Relaxed crystal structures

Ta3Ni (P42/n), relaxed in r2SCAN:
{"group": "P4_2/n", "origin": 2, "cell": {"a": 10.213, "c": 5.004}, "sites": [["Ta", "8g", 0.0385, 0.5639, 0.2442], ["Ta", "8g", 0.1071, 0.23, 0.0179], ["Ta", "8g", 0.149, 0.6635, 0.7338], ["Ni", "8g", 0.0488, 0.2194, 0.5199]]}

Ta3Ge (P42/n), relaxed in LDA:
{"group": "P4_2/n", "origin": 2, "cell": {"a": 10.132, "c": 5.17}, "sites": [["Ta", "8g", 0.0376, 0.5613, 0.236], ["Ta", "8g", 0.1007, 0.233, 0.0295], ["Ta", "8g", 0.1517, 0.6649, 0.7169], ["Ge", "8g", 0.0462, 0.2221, 0.5331]]}
